Relaxed structures from a DFT study of these cases:
- an O vacancy with added N near the interface of amorphous HfO2 on amorphous InGa3Zn2O8
- an O vacancy near the interface of amorphous HfO2 on amorphous InGa3Zn2O8

They can include metastable forms and reference structures, such as a clean host or a free molecule. Learned potentials proposed many of the starting structures, and made any amorphous part.

A periodic cell (Ga30Hf40In10NO159Zn20, charge +4, net moment 1 μB), relaxed in r2SCAN:
260
Lattice="11 0 0 0 11 0 0 0 25.96" pbc="T T T"
O 6.367 8.357 0.038
Ga 0.875 4.786 0.269
O 0.626 1.291 0.377
Ga 1.845 9.304 0.569
O 4.559 5.701 0.743
O 4.314 10.957 0.658
O 0.516 8.048 0.862
O 3.494 8.425 0.903
Zn 4.771 1.867 0.986
O 10.289 5.8 0.992
In 9.733 2.411 1.099
O 7.664 9.951 1.322
Zn 7.255 0.84 1.722
O 1.877 5.496 1.704
O 7.214 5.837 1.712
Zn 7.106 7.904 1.798
In 9.863 9.783 1.807
O 1.107 10.354 1.931
Ga 1.439 1.293 2.116
O 6.256 2.581 2.14
Zn 5.767 4.538 2.148
Ga 4.537 9.752 2.094
O 3.191 2.02 2.171
Ga 0.573 6.758 2.303
O 9.004 7.815 2.286
O 9.322 0.799 2.43
O 0.62 3.049 2.351
Ga 8.935 5.56 2.534
In 3.521 6.749 2.485
O 8.901 3.681 2.563
Zn 2.701 3.822 2.744
O 5.286 8.07 2.851
O 5.824 0.053 2.968
O 1.775 7.862 3.151
O 4.294 4.895 3.4
O 3.413 10.16 3.495
O 10.614 5.805 3.575
Zn 4.1 1.006 3.707
Zn 7.592 2.808 3.671
Ga 1.562 9.668 3.728
Ga 0.229 4.077 3.879
O 10.351 9.619 3.948
O 1.206 0.76 4.026
O 8.183 6.072 4.244
In 10.114 0.786 4.467
In 9.088 7.954 4.474
Ga 6.784 10.651 4.476
O 1.947 4.295 4.579
Ga 5.486 7.892 4.722
O 7.139 8.891 4.688
O 8.039 1.013 4.888
O 3.526 6.917 4.866
O 10.314 2.955 5.004
O 6.608 3.584 5.075
O 3.701 2.023 5.224
Ga 3.518 5.073 5.195
Ga 7.235 5.211 5.514
O 1.683 9.342 5.586
O 5.913 6.442 5.727
O 5.895 0.261 5.963
In 1.938 1.262 5.982
Ga 2.82 8.049 6.115
Zn 5.072 2.923 6.162
O 9.768 7.914 6.431
O 4.629 8.705 6.365
O 10.863 0.306 6.462
Ga 7.466 1.167 6.736
Zn 0.069 9.299 6.65
Ga 10.502 3.415 6.771
O 4.103 4.552 6.886
Ga 4.782 10.403 7.12
O 7.961 5.244 7.232
O 1.062 2.6 7.344
O 10.57 5.153 7.286
O 3.087 0.082 7.378
Zn 5.692 7.221 7.434
O 9.104 2.333 7.464
O 6.309 2.364 7.55
Ga 9.162 6.64 7.602
O 2.116 7.424 7.694
O 8.336 10.801 7.723
Ga 9.991 0.66 8.066
Zn 0.991 5.901 8.212
O 7.434 7.668 8.248
In 7.75 3.641 8.565
O 0.47 9.823 8.603
O 5.801 10.465 8.65
Ga 4.249 4.678 8.819
Ga 7.479 9.463 8.801
Ga 2.247 10.368 8.856
Zn 1.842 2.626 9.026
O 4.636 6.646 8.964
Zn 5.462 1.563 9.213
O 3.835 2.887 9.218
O 10.279 6.96 9.166
Ga 2.9 7.43 9.434
O 3.528 9.202 9.498
O 2.434 5.505 9.577
O 6.116 4.601 9.71
O 10.115 1.083 9.863
O 7.242 2.039 9.942
O 2.042 0.762 10.002
Ga 10.765 8.724 9.955
O 8.991 9.415 10.024
In 6.422 6.672 10.225
O 8.925 4.27 10.305
O 6.47 8.871 10.507
Ga 9.646 5.937 10.633
O 1.397 7.902 10.621
Ga 4.896 9.92 10.635
Ga 8.506 1.004 10.718
O 1.258 3.188 10.779
O 4.903 0.745 10.923
Zn 0.566 0.387 11.125
O 8.275 6.954 11.194
In 3.301 2.018 11.307
Zn 7.144 3.631 11.287
Ga 1.949 4.905 11.348
O 0.082 5.376 11.642
Ga 8.048 8.872 11.603
O 3.566 4.046 11.769
In 10.402 3.263 11.92
O 10.988 9.594 11.857
O 5.456 6.435 12.067
O 8.015 10.852 12.066
O 8.493 2.356 12.166
O 4.431 9.229 12.294
Ga 1.086 8.08 12.5
O 10.828 1.246 12.685
Ga 4.87 4.854 12.675
O 2.169 6.32 12.838
O 2.597 0.99 12.99
O 6.13 3.454 13.027
Zn 5.758 8.063 13.149
Zn 9.896 10.553 13.229
O 7.648 8.473 13.341
O 10.57 7.384 13.398
Zn 3.413 10.275 13.422
Hf 7.424 1.423 13.523
O 1.136 3.626 13.459
O 9.579 4.417 13.676
Hf 0.282 5.526 13.859
O 2.002 8.554 14.112
O 5.425 0.815 14.151
Hf 1.193 1.806 14.194
Zn 8.917 7.489 14.433
O 4.473 5.175 14.484
O 8.467 0.091 14.612
Hf 3.21 6.869 14.684
O 4.973 7.973 14.948
N 5.035 1.586 15.056
O 7.667 2.612 15.127
O 0.279 10.855 15.122
Hf 5.951 3.917 15.217
O 10.4 2.316 15.276
O 3.227 10.395 15.31
O 1.724 5.663 15.367
Hf 9.218 4.055 15.685
O 7.29 5.231 15.683
O 10.167 5.89 15.66
O 2.39 2.04 15.86
Hf 1.491 9.462 16.036
Hf 9.615 0.727 16.11
O 8.052 7.969 16.087
Hf 6.137 8.517 16.53
O 2.677 7.68 16.618
O 0.009 8.115 16.741
Hf 3.926 0.485 16.788
O 0.035 3.971 17.038
O 5.453 3.834 17.119
Hf 0.729 6.213 17.078
Hf 1.794 3.044 17.467
O 10.039 10.333 17.544
O 5.724 1.027 17.645
O 8.492 4.203 17.625
O 5.5 7.043 17.621
O 4.729 9.612 17.6
O 2.235 10.521 17.669
Hf 9.126 8.453 17.782
O 9.314 1.76 17.854
Hf 6.923 5.456 17.896
O 7.364 9.597 17.946
O 2.245 4.92 18.066
O 3.367 1.942 18.249
Hf 3.614 7.961 18.48
O 0.779 1.798 18.682
O 8.218 6.799 18.665
Hf 5.26 2.757 18.893
Hf 10.016 3.58 18.866
O 10.742 5.71 18.865
O 1.635 7.522 19.012
Hf 10.07 0.442 19.242
Hf 6.462 10.931 19.325
O 6.084 4.638 19.505
Hf 2.611 0.45 19.593
O 10.109 8.35 19.584
O 3.836 6.414 19.739
O 6.93 1.988 19.795
Hf 1.754 5.611 19.989
O 3.248 9.411 20.015
O 4.624 0.842 20.095
O 8.393 10.748 20.145
O 8.787 4.485 20.184
O 0.746 10.687 20.17
O 0.716 3.88 20.302
Hf 9.454 6.424 20.443
O 9.753 2.089 20.504
O 4.185 3.374 20.519
Hf 0.882 8.699 20.605
O 6.151 9.69 20.954
O 2.287 1.625 21.228
Hf 7.645 3.191 21.303
Hf 4.745 5.251 21.26
O 0.395 6.721 21.301
O 8.06 7.622 21.316
Hf 0.46 2.334 21.594
O 2.647 5.528 21.796
Hf 8.143 9.556 21.832
Hf 4.369 8.976 21.894
O 6.653 4.828 22.028
O 5.314 7.126 22.045
O 10.297 9.404 21.978
Hf 4.201 1.982 22.095
O 2.308 8.363 22.136
O 9.149 5.623 22.425
O 6.225 2.091 22.5
O 4.151 10.899 22.522
Hf 7.265 6.602 22.947
O 8.689 2.801 22.988
O 4.255 3.949 22.966
Hf 1.643 6.697 23.142
O 0.408 0.925 23.25
O 0.456 3.504 23.16
O 7.268 8.634 23.521
O 8.697 10.726 23.492
Hf 10.697 10.118 23.794
Hf 9.623 4.393 23.951
O 0.339 8.155 23.998
O 4.337 8.874 24.018
O 3.174 1.674 24.056
Hf 7.09 2.147 24.41
O 3.137 6.344 24.442
O 5.839 5.928 24.487
O 6.061 0.26 24.634
O 0.335 5.756 24.576
Hf 3.908 10.806 24.572
Hf 1.265 2.165 24.684
O 8.549 6.393 24.711
Hf 4.149 4.45 24.862
O 1.913 10.223 24.946
Hf 7.512 9.951 25.121
O 8.053 3.81 25.177
O 5.433 2.952 25.405
Hf 10.198 7.312 25.436
Hf 4.681 7.414 25.374
O 10.681 3.46 25.548
O 2.338 3.787 25.509
O 9.607 9.383 25.531
Zn 7.203 5.394 25.831
O 8.164 1.153 25.906

A periodic cell (Ga30Hf40In10NO159Zn20, charge +3), relaxed in r2SCAN:
260
Lattice="11 0 0 0 11 0 0 0 25.96" pbc="T T T"
O 6.346 8.36 0.002
Ga 0.884 4.804 0.262
O 0.652 1.3 0.366
Ga 1.849 9.319 0.562
O 4.547 5.707 0.733
O 4.3 10.963 0.658
O 0.621 7.972 0.79
O 3.497 8.437 0.914
Zn 4.79 1.862 1.004
O 10.294 5.793 0.972
In 9.73 2.433 1.09
O 7.713 9.944 1.335
Zn 7.295 0.836 1.731
O 1.868 5.488 1.724
O 7.208 5.857 1.721
Zn 7.116 7.956 1.805
In 9.809 9.818 1.835
O 1.052 10.336 1.922
Ga 1.425 1.286 2.116
O 6.248 2.598 2.144
Zn 5.763 4.554 2.137
Ga 4.528 9.755 2.103
O 3.18 2.012 2.173
O 0.618 3.041 2.348
Ga 0.537 6.765 2.293
O 9.097 7.781 2.304
O 9.354 0.856 2.453
Ga 8.925 5.582 2.534
In 3.492 6.757 2.486
O 8.907 3.701 2.565
Zn 2.691 3.817 2.735
O 5.261 8.063 2.865
O 5.787 0.041 2.982
O 1.73 7.858 3.168
O 4.281 4.899 3.4
O 3.366 10.156 3.479
Zn 7.579 2.823 3.645
O 10.61 5.79 3.578
Zn 4.08 0.996 3.703
Ga 1.527 9.665 3.729
Ga 0.215 4.067 3.867
O 1.196 0.757 4.032
O 10.331 9.646 3.989
O 8.18 6.071 4.265
In 10.102 0.806 4.476
In 9.093 7.95 4.47
Ga 6.768 10.641 4.467
O 1.935 4.259 4.591
Ga 5.484 7.88 4.72
O 7.133 8.88 4.69
O 8.023 0.999 4.897
O 3.496 6.902 4.875
O 10.302 2.957 5.012
O 6.626 3.565 5.098
O 3.707 2.001 5.237
Ga 3.498 5.058 5.189
Ga 7.226 5.205 5.521
O 1.665 9.345 5.598
O 5.893 6.427 5.729
O 5.89 0.233 5.976
In 1.93 1.27 5.978
Ga 2.795 8.041 6.111
Zn 5.073 2.919 6.157
O 9.751 7.911 6.443
O 4.609 8.692 6.37
O 10.849 0.323 6.488
Zn 0.036 9.317 6.635
Ga 7.448 1.154 6.729
Ga 10.492 3.41 6.773
O 4.092 4.54 6.889
Ga 4.762 10.392 7.12
O 1.067 2.621 7.34
O 10.544 5.147 7.295
O 7.934 5.24 7.254
O 3.071 0.078 7.385
Zn 5.664 7.211 7.432
O 9.096 2.333 7.482
O 6.297 2.347 7.561
Ga 9.143 6.634 7.605
O 2.099 7.415 7.699
O 8.311 10.797 7.739
Ga 9.961 0.657 8.088
Zn 0.974 5.894 8.203
O 7.405 7.661 8.251
In 7.734 3.625 8.575
O 0.443 9.816 8.611
O 5.771 10.45 8.665
Ga 4.233 4.66 8.814
Ga 7.458 9.453 8.807
Ga 2.222 10.351 8.849
Zn 1.82 2.615 9.029
O 4.615 6.629 8.97
Zn 5.448 1.545 9.218
O 3.819 2.869 9.223
O 10.255 6.943 9.176
Ga 2.878 7.415 9.437
O 3.502 9.189 9.503
O 2.411 5.489 9.577
O 6.098 4.582 9.719
O 10.068 1.071 9.891
O 2.025 0.744 10.003
O 7.219 2.034 9.963
Ga 10.738 8.711 9.956
O 8.965 9.39 10.028
In 6.406 6.654 10.22
O 8.905 4.241 10.343
O 6.447 8.849 10.515
Ga 9.629 5.918 10.643
O 1.372 7.893 10.623
Ga 4.879 9.907 10.629
Ga 8.461 0.998 10.769
O 1.23 3.162 10.783
O 4.901 0.731 10.945
Zn 0.537 0.378 11.113
O 8.254 6.933 11.198
In 3.286 1.998 11.297
Zn 7.127 3.603 11.307
Ga 1.924 4.878 11.341
O 0.07 5.356 11.641
Ga 8.024 8.853 11.612
O 3.545 4.028 11.761
In 10.359 3.24 11.945
O 10.958 9.597 11.858
O 5.455 6.406 12.071
O 7.984 10.815 12.087
O 8.436 2.306 12.236
O 4.405 9.198 12.283
Ga 1.056 8.085 12.495
O 10.844 1.246 12.693
Ga 4.83 4.841 12.681
O 2.162 6.31 12.835
O 2.635 0.977 13.002
O 6.079 3.415 13.047
Zn 5.744 8.043 13.144
Zn 9.802 10.605 13.17
O 10.555 7.368 13.38
O 7.634 8.441 13.352
Zn 3.343 10.199 13.415
O 1.145 3.619 13.455
Hf 7.282 1.442 13.615
O 9.583 4.415 13.678
Hf 0.291 5.521 13.849
O 1.987 8.558 14.095
Hf 1.224 1.798 14.193
O 5.673 0.122 14.305
Zn 8.918 7.469 14.446
O 4.467 5.179 14.486
O 8.473 0.16 14.63
Hf 3.199 6.87 14.679
N 5.34 1.144 14.945
O 4.958 7.962 14.941
O 0.312 10.896 15.15
O 7.697 2.687 15.152
Hf 6.003 3.975 15.219
O 10.457 2.346 15.295
O 3.184 10.4 15.299
O 1.723 5.66 15.367
O 10.172 5.911 15.645
Hf 9.261 4.061 15.699
O 7.284 5.309 15.676
O 2.486 2.075 15.828
Hf 9.652 0.752 16.11
O 8.06 8 16.09
Hf 1.486 9.482 16.059
Hf 6.136 8.542 16.505
O 2.666 7.685 16.612
Hf 3.943 0.514 16.74
O 10.997 8.128 16.742
O 0.053 4.006 17.038
O 5.463 3.826 17.088
Hf 0.735 6.236 17.078
Hf 1.82 3.065 17.439
O 10.045 10.353 17.547
O 5.743 1.046 17.603
O 8.504 4.239 17.61
O 5.51 7.072 17.61
O 4.723 9.631 17.55
O 2.248 10.54 17.662
O 9.332 1.79 17.849
Hf 9.124 8.481 17.79
Hf 6.938 5.497 17.9
O 7.356 9.615 17.944
O 2.26 4.932 18.061
O 3.387 1.957 18.229
Hf 3.621 7.983 18.474
O 0.801 1.823 18.645
O 8.221 6.825 18.673
Hf 5.276 2.775 18.884
Hf 10.035 3.605 18.869
O 10.748 5.732 18.858
O 1.643 7.545 19.004
Hf 10.087 0.468 19.243
Hf 6.487 10.951 19.328
O 6.072 4.668 19.475
Hf 2.639 0.466 19.575
O 10.116 8.365 19.581
O 3.842 6.435 19.728
O 6.952 2.014 19.775
Hf 1.763 5.633 19.984
O 3.282 9.434 19.997
O 4.656 0.856 20.061
O 0.768 10.707 20.147
O 8.412 10.77 20.142
O 8.787 4.501 20.169
O 0.727 3.898 20.289
O 9.782 2.11 20.498
O 4.211 3.383 20.513
Hf 9.461 6.438 20.451
Hf 0.88 8.721 20.61
O 6.172 9.715 20.95
O 2.313 1.643 21.208
Hf 7.659 3.204 21.316
Hf 4.752 5.268 21.259
O 0.403 6.734 21.29
O 8.078 7.642 21.319
Hf 0.487 2.351 21.598
O 2.657 5.538 21.783
Hf 4.381 8.992 21.896
Hf 8.156 9.576 21.852
O 6.663 4.845 22.007
O 5.326 7.143 22.032
O 10.316 9.434 21.964
Hf 4.224 2.002 22.104
O 2.323 8.374 22.111
O 9.156 5.63 22.413
O 6.247 2.096 22.489
O 4.175 10.919 22.511
O 8.713 2.816 22.984
O 4.271 3.964 22.959
Hf 7.274 6.624 22.956
O 0.481 3.524 23.15
Hf 1.656 6.708 23.143
O 0.429 0.942 23.237
O 7.289 8.648 23.519
O 8.722 10.727 23.504
Hf 10.715 10.135 23.799
O 3.191 1.687 24.045
Hf 9.633 4.417 23.956
O 0.342 8.165 23.965
O 4.325 8.886 24.005
Hf 7.118 2.16 24.43
O 3.145 6.347 24.421
O 5.844 5.937 24.478
O 0.344 5.765 24.556
Hf 3.931 10.819 24.573
O 6.077 0.264 24.652
Hf 1.282 2.18 24.684
O 8.567 6.408 24.698
Hf 4.169 4.463 24.868
O 1.923 10.236 24.936
O 8.05 3.852 25.156
Hf 7.528 9.956 25.177
O 5.439 2.955 25.406
Hf 10.221 7.333 25.432
Hf 4.689 7.433 25.384
O 10.694 3.467 25.535
O 2.349 3.803 25.504
O 9.647 9.386 25.533
Zn 7.216 5.438 25.839
O 8.212 1.199 25.87

A periodic cell (Ga30Hf40In10NO159Zn20, charge +1), relaxed in r2SCAN:
260
Lattice="11 0 0 0 11 0 0 0 25.96" pbc="T T T"
Ga 0.895 4.835 0.214
O 0.658 1.317 0.366
Ga 1.844 9.339 0.553
O 4.548 5.729 0.727
O 4.301 10.975 0.656
O 0.606 8 0.788
O 3.49 8.449 0.905
Zn 4.783 1.875 0.994
O 10.293 5.82 0.954
In 9.746 2.436 1.089
O 7.708 9.954 1.329
Zn 7.294 0.846 1.726
O 1.859 5.492 1.699
O 7.2 5.863 1.715
Zn 7.103 7.965 1.801
In 9.797 9.818 1.836
O 1.044 10.345 1.925
Ga 1.416 1.284 2.124
O 6.239 2.605 2.141
Zn 5.744 4.562 2.104
Ga 4.519 9.764 2.099
O 3.172 2.014 2.177
Ga 0.527 6.763 2.275
O 9.072 7.781 2.324
O 0.605 3.027 2.371
O 9.351 0.861 2.466
Ga 8.914 5.593 2.531
In 3.488 6.76 2.464
O 8.9 3.71 2.55
Zn 2.663 3.825 2.714
O 5.248 8.07 2.866
O 5.78 0.046 2.986
O 1.722 7.853 3.155
O 4.265 4.897 3.381
O 3.351 10.159 3.474
Zn 7.573 2.841 3.638
O 10.604 5.787 3.564
Zn 4.068 0.999 3.708
Ga 1.512 9.658 3.731
Ga 0.19 4.061 3.88
O 10.316 9.64 3.986
O 1.181 0.749 4.052
O 8.179 6.049 4.28
In 10.088 0.793 4.501
In 9.079 7.94 4.488
Ga 6.754 10.635 4.473
O 1.918 4.265 4.569
Ga 5.463 7.872 4.724
O 7.118 8.872 4.687
O 8.014 0.977 4.923
O 3.485 6.9 4.868
O 10.249 2.959 5.014
O 6.608 3.553 5.095
Ga 3.484 5.052 5.171
O 3.69 1.984 5.253
Ga 7.218 5.186 5.54
O 1.633 9.321 5.592
O 5.892 6.423 5.729
O 5.867 0.217 5.979
In 1.915 1.249 6.003
Ga 2.773 8.027 6.117
Zn 5.06 2.908 6.17
O 4.588 8.676 6.365
O 10.825 0.312 6.533
O 9.746 7.887 6.453
Zn 0.025 9.299 6.677
Ga 7.431 1.117 6.757
Ga 10.436 3.4 6.784
O 4.082 4.538 6.858
Ga 4.746 10.368 7.132
O 1.047 2.651 7.296
O 10.506 5.141 7.292
O 7.913 5.198 7.274
O 3.039 0.023 7.382
Zn 5.658 7.194 7.442
O 9.069 2.312 7.526
O 6.281 2.318 7.571
Ga 9.092 6.629 7.629
O 2.042 7.422 7.694
O 8.291 10.75 7.758
Ga 9.915 0.625 8.149
Zn 0.915 5.888 8.232
O 7.407 7.648 8.222
In 7.684 3.603 8.643
O 0.395 9.787 8.65
O 5.763 10.419 8.656
Ga 4.199 4.655 8.796
Ga 7.431 9.413 8.847
O 4.556 6.637 8.938
Ga 2.188 10.334 8.871
Zn 1.743 2.65 9.008
Zn 5.422 1.54 9.212
O 3.753 2.866 9.159
O 10.193 6.907 9.213
Ga 2.833 7.398 9.435
O 3.457 9.175 9.54
O 6.015 4.578 9.647
O 2.357 5.474 9.556
O 1.942 0.773 9.943
O 9.947 1.008 9.961
O 7.175 2.025 10.021
Ga 10.705 8.677 10.012
O 8.926 9.343 10.113
In 6.304 6.597 10.261
O 8.828 4.189 10.435
O 6.379 8.779 10.485
O 1.341 7.846 10.626
Ga 9.552 5.886 10.694
Ga 4.845 9.89 10.661
O 4.784 0.722 10.85
O 1.155 3.161 10.763
Ga 8.35 0.932 10.9
Zn 0.496 0.393 11.096
In 3.233 2.046 11.223
O 8.15 6.877 11.213
Ga 1.859 4.87 11.344
Zn 7.155 3.478 11.468
O 0.008 5.328 11.648
O 3.511 4.062 11.697
Ga 7.923 8.812 11.665
O 0.031 9.588 11.878
In 10.273 3.184 12.002
O 5.24 6.473 12.05
O 7.631 10.719 12.078
O 8.373 2.131 12.391
O 4.437 9.354 12.378
Ga 1.102 8.049 12.525
O 10.882 1.234 12.704
Ga 4.743 4.871 12.711
O 2.125 6.285 12.82
O 2.659 1.093 12.96
O 6.042 3.552 13.026
Zn 5.644 8.047 13.168
O 10.495 7.361 13.323
O 1.124 3.651 13.424
O 7.553 8.342 13.389
Zn 10.21 10.474 13.403
Zn 3.97 10.767 13.531
O 9.553 4.388 13.682
Hf 7.262 0.978 13.807
Hf 0.256 5.529 13.848
Hf 1.273 1.843 14.173
O 1.9 8.418 14.199
O 4.431 5.107 14.534
Zn 8.874 7.404 14.459
O 8.719 10.863 14.614
N 5.295 0.956 14.651
Hf 3.203 6.847 14.719
O 4.945 7.905 14.976
O 0.386 10.903 15.121
O 7.743 2.47 15.18
Hf 6.011 3.802 15.153
O 10.507 2.336 15.308
O 3.251 10.298 15.29
O 6.08 10.787 15.287
O 1.698 5.622 15.368
O 7.31 5.16 15.569
O 10.139 5.893 15.632
Hf 9.226 4.013 15.696
O 2.548 2.081 15.773
Hf 1.568 9.48 16.03
Hf 9.673 0.765 16.118
O 8.017 7.948 16.114
Hf 6.175 8.815 16.362
Hf 4.159 0.552 16.568
O 2.692 7.652 16.64
O 10.997 8.116 16.73
O 0.068 4.012 17.036
O 5.464 3.881 17.052
Hf 0.726 6.234 17.052
Hf 1.868 3.061 17.392
O 10.126 10.378 17.529
O 8.509 4.296 17.611
O 5.555 7.239 17.558
O 2.337 10.553 17.624
O 5.845 1.148 17.669
O 4.812 9.736 17.656
Hf 6.901 5.605 17.77
Hf 9.141 8.491 17.761
O 9.352 1.81 17.859
O 7.452 9.705 17.905
O 3.472 1.972 18.142
O 2.275 4.925 18.052
Hf 3.717 8.028 18.421
O 0.862 1.838 18.614
O 8.249 6.841 18.659
Hf 5.328 2.837 18.836
Hf 10.051 3.63 18.846
O 10.775 5.756 18.854
O 1.687 7.579 19.012
Hf 10.125 0.472 19.237
Hf 6.507 0.004 19.283
O 6.096 4.779 19.394
Hf 2.708 0.477 19.467
O 10.134 8.399 19.567
O 3.883 6.471 19.692
O 6.982 2.076 19.806
Hf 1.795 5.668 19.943
O 3.326 9.456 20.003
O 4.681 0.904 20.08
O 0.824 10.728 20.109
O 8.435 10.81 20.138
O 8.838 4.515 20.186
O 0.753 3.934 20.288
Hf 9.475 6.465 20.42
O 9.84 2.119 20.488
O 4.253 3.43 20.475
Hf 0.925 8.746 20.566
O 6.195 9.741 20.936
O 2.354 1.655 21.162
Hf 4.785 5.309 21.191
Hf 7.696 3.233 21.315
O 0.417 6.763 21.279
O 8.101 7.669 21.316
Hf 0.548 2.377 21.557
O 2.69 5.583 21.75
Hf 8.162 9.609 21.824
Hf 4.408 9.029 21.858
O 10.326 9.482 21.942
Hf 4.25 2.012 22.04
O 6.68 4.876 21.971
O 5.347 7.175 22.018
O 2.335 8.411 22.108
O 9.162 5.652 22.417
O 6.269 2.126 22.504
O 4.214 10.941 22.513
O 4.281 3.978 22.923
Hf 7.282 6.65 22.936
O 8.738 2.818 22.99
O 0.5 3.528 23.145
Hf 1.67 6.742 23.098
O 0.451 0.956 23.223
O 7.288 8.674 23.507
O 8.719 10.75 23.498
Hf 10.712 10.162 23.768
Hf 9.651 4.423 23.933
O 0.348 8.193 23.948
O 3.198 1.703 24.031
O 4.328 8.906 23.998
Hf 7.128 2.182 24.424
O 3.144 6.359 24.405
O 0.353 5.789 24.531
O 5.843 5.952 24.463
Hf 3.941 10.84 24.558
O 6.088 0.285 24.669
Hf 1.294 2.188 24.669
O 8.56 6.455 24.696
Hf 4.176 4.474 24.815
O 1.935 10.262 24.936
O 8.05 3.888 25.128
Hf 7.531 9.96 25.162
O 5.443 2.978 25.406
Hf 4.683 7.447 25.36
Hf 10.227 7.356 25.403
O 10.702 3.488 25.534
O 2.359 3.82 25.483
O 9.643 9.403 25.525
Zn 7.221 5.47 25.824
O 8.226 1.231 25.88
O 6.344 8.366 25.957
